Relaxed structures from a DFT study of these cases:
- bulk monoclinic (P21/c) Hf0.5Zr0.5O2; ordered alloy, clamped to the polar phase's lattice in its (001) plane, twofold axis a along the polar phase's long axis
- bulk rock-salt TiN; stress-free
- a shorted capacitor of monoclinic (P21/c) Hf0.5Zr0.5O2 (001) between Ti-ended TiN(111) electrodes; 8 cation planes thick, ordered alloy, clamped to the polar phase's lattice, twofold axis a along the polar phase's long axis, rock-salt TiN strained to fit the film, abrupt single-domain model

They can include metastable forms, forms that only their symmetry keeps from distorting, and reference structures, such as a clean host or a free molecule. Many lattices were held, and may come from another functional. Learned potentials proposed many of the starting structures, and made any amorphous part.

A periodic stack of film and electrode (24 Hf, 30 N, 96 O, 40 Ti and 24 Zr atoms), relaxed in r2SCAN+rVV10 with its third lattice vector free:
214
Lattice="5.2453 0 0 0.0046 15.1053 0 0.7546 -2.4886 30.7449" pbc="T T T"
Hf 5.02 4.42 0.022
Zr 2.848 7.389 0.149
O 1.643 8.97 0.526
O 1.558 14.013 0.47
O 1.64 3.998 0.627
O 3.887 0.905 1.069
O 4.019 5.927 1.122
O 3.892 10.914 1.093
O 1.227 11.355 1.316
O 1.258 1.309 1.43
O 1.43 6.417 1.464
O 3.977 3.398 1.598
O 3.715 13.328 1.767
O 3.782 8.327 1.859
Zr 2.446 9.862 2.336
Zr 2.426 14.847 2.286
Zr 2.443 4.841 2.35
Hf 5.035 1.998 2.737
Hf 5.105 7.03 2.719
Hf 5.008 12.076 2.687
O 1.033 8.65 3.142
O 0.989 13.665 3.103
O 1.062 3.569 3.176
O 3.919 0.46 3.69
O 3.974 5.504 3.716
O 3.952 10.526 3.715
O 1.326 0.913 3.985
O 1.374 5.939 4.005
O 1.369 11.009 3.955
O 4.212 2.851 4.484
O 4.278 12.875 4.532
O 4.34 7.828 4.579
Hf 0.257 9.481 4.945
Hf 0.237 14.495 4.939
Hf 0.244 4.435 4.956
Zr 2.839 1.577 5.343
Zr 2.863 11.649 5.35
Zr 2.886 6.627 5.356
O 1.717 8.285 5.71
O 1.69 13.308 5.703
O 1.642 3.205 5.751
O 3.985 0.035 6.325
O 3.994 5.063 6.346
O 4.002 10.104 6.342
O 1.261 0.517 6.598
O 1.271 5.555 6.603
O 1.272 10.599 6.592
O 3.573 2.35 7.213
O 3.559 12.41 7.238
O 3.558 7.371 7.251
Zr 2.392 4.005 7.586
Zr 2.403 9.043 7.583
Zr 2.397 14.077 7.578
Hf 5.026 1.156 7.985
Hf 5.032 6.185 7.993
Hf 5.032 11.224 7.988
O 0.92 2.821 8.345
O 0.919 7.862 8.332
O 0.91 12.904 8.32
O 3.908 -0.379 8.966
O 3.909 4.654 8.976
O 3.913 9.691 8.973
O 1.335 0.111 9.221
O 1.336 5.145 9.227
O 1.342 10.18 9.222
O 4.322 1.942 9.857
O 4.33 6.976 9.858
O 4.347 12.004 9.867
Hf 5.458 3.612 10.208
Hf 5.468 8.644 10.205
Hf 5.47 13.683 10.203
Zr 2.846 0.759 10.607
Zr 2.855 5.791 10.614
Zr 2.858 10.83 10.608
O 1.706 12.504 10.942
O 1.678 2.422 10.959
O 1.674 7.449 10.983
O 3.98 -0.791 11.593
O 3.976 4.248 11.598
O 3.991 9.283 11.596
O 1.249 -0.302 11.862
O 1.255 4.735 11.861
O 1.271 9.768 11.86
O 3.545 1.526 12.473
O 3.604 6.597 12.452
O 3.566 11.601 12.479
Zr 2.359 3.169 12.848
Zr 2.408 8.223 12.849
Zr 2.4 13.26 12.84
Hf 4.989 0.323 13.249
Hf 5.001 5.367 13.247
Hf 5.024 10.416 13.239
O 0.922 1.963 13.648
O 0.972 12.046 13.633
O 1.036 6.951 13.719
O 3.865 3.869 14.193
O 3.927 8.891 14.211
O 3.88 13.914 14.223
O 1.29 -0.725 14.508
O 1.262 4.298 14.494
O 1.335 9.342 14.501
O 4.178 1.179 15.038
O 4.189 6.229 15.036
O 4.292 11.243 15.058
Hf 5.367 2.785 15.489
Hf 5.461 7.811 15.465
Hf 5.515 12.816 15.5
Zr 2.794 -0.028 15.86
Zr 2.786 4.978 15.853
Zr 2.866 10.031 15.888
O 1.407 1.461 16.377
O 1.661 11.64 16.365
O 1.261 6.419 16.604
O 3.784 3.389 16.729
O 3.965 8.441 16.769
O 4.065 13.618 16.816
O 1.195 3.89 17.096
O 1.372 -1.113 17.2
O 1.337 8.933 17.158
O 3.563 5.782 17.604
O 3.824 10.868 17.61
O 3.589 0.862 17.671
Zr 2.375 2.423 18.055
Zr 2.746 12.57 18.104
Hf 5.445 5.409 18.185
Zr 2.519 7.41 18.327
Hf 5.127 -0.256 18.369
Hf 5.002 9.39 18.396
O 0.909 1.35 19.419
O 0.735 4.258 19.74
O 3.336 9.038 19.674
O 0.734 10.559 19.737
O 3.364 2.917 19.76
O 3.304 11.885 19.921
Ti 4.188 -1.592 20.827
Ti 1.598 5.923 20.868
Ti 4.246 7.444 20.882
Ti 1.577 -0.107 20.951
Ti 4.295 1.392 20.965
Ti 1.592 2.87 20.969
Ti 4.278 4.365 20.975
Ti 1.683 8.979 20.951
Ti 4.197 10.492 21.02
Ti 1.587 11.939 20.999
N 2.481 4.416 22.041
N 5.136 5.931 22.028
N 2.479 -1.603 22.06
N 5.125 -0.12 22.099
N 2.518 1.388 22.06
N 5.109 2.892 22.088
N 2.51 7.431 22.053
N 5.13 8.95 22.059
N 2.466 10.477 22.118
N 5.085 12.009 22.084
Ti 0.754 4.419 23.24
Ti 3.388 5.941 23.217
Ti 0.737 7.421 23.221
Ti 0.719 -1.597 23.261
Ti 3.381 -0.105 23.252
Ti 0.744 1.413 23.286
Ti 3.383 2.889 23.267
Ti 3.349 8.95 23.257
Ti 0.756 10.447 23.294
Ti 3.376 12.001 23.265
N 4.23 -1.604 24.51
N 1.619 -0.102 24.509
N 4.247 1.394 24.529
N 1.627 2.906 24.5
N 4.237 4.423 24.486
N 1.611 5.935 24.466
N 4.237 7.433 24.478
N 1.622 8.938 24.49
N 4.229 10.462 24.495
N 1.616 11.986 24.503
Ti 2.496 -1.612 25.741
Ti 5.107 2.914 25.746
Ti 2.479 4.441 25.717
Ti 5.115 5.923 25.712
Ti 2.477 7.438 25.729
Ti 5.106 8.932 25.71
Ti 2.476 10.455 25.736
Ti 5.113 11.983 25.707
Ti 5.135 -0.108 25.776
Ti 2.474 1.39 25.777
N 0.747 -1.628 26.933
N 3.384 2.917 26.943
N 0.755 4.433 26.888
N 3.335 5.949 26.925
N 0.715 7.454 26.904
N 3.355 8.943 26.928
N 0.769 10.443 26.896
N 3.383 11.958 26.911
N 3.344 -0.106 26.955
N 0.732 1.401 26.957
Ti 1.592 2.969 28.007
Ti 4.277 4.458 28.001
Ti 1.558 5.929 28.029
Ti 4.308 10.46 27.983
Ti 1.627 11.978 27.988
Ti 4.215 -1.654 28.056
Ti 1.598 -0.119 28.138
Ti 4.277 1.41 28.12
Ti 4.243 7.456 28.054
Ti 1.597 8.945 28.078
O 5.138 3.103 29.246
O 2.522 4.411 29.228
O 2.56 -1.69 29.309
O 4.996 9.011 29.318
O 5.097 11.804 29.326
O 5.042 6.027 29.544
Hf 0.952 -2.154 30.6
Hf 0.931 7.673 30.567
Zr 3.469 -0.103 30.65
Zr 3.427 9.872 30.722
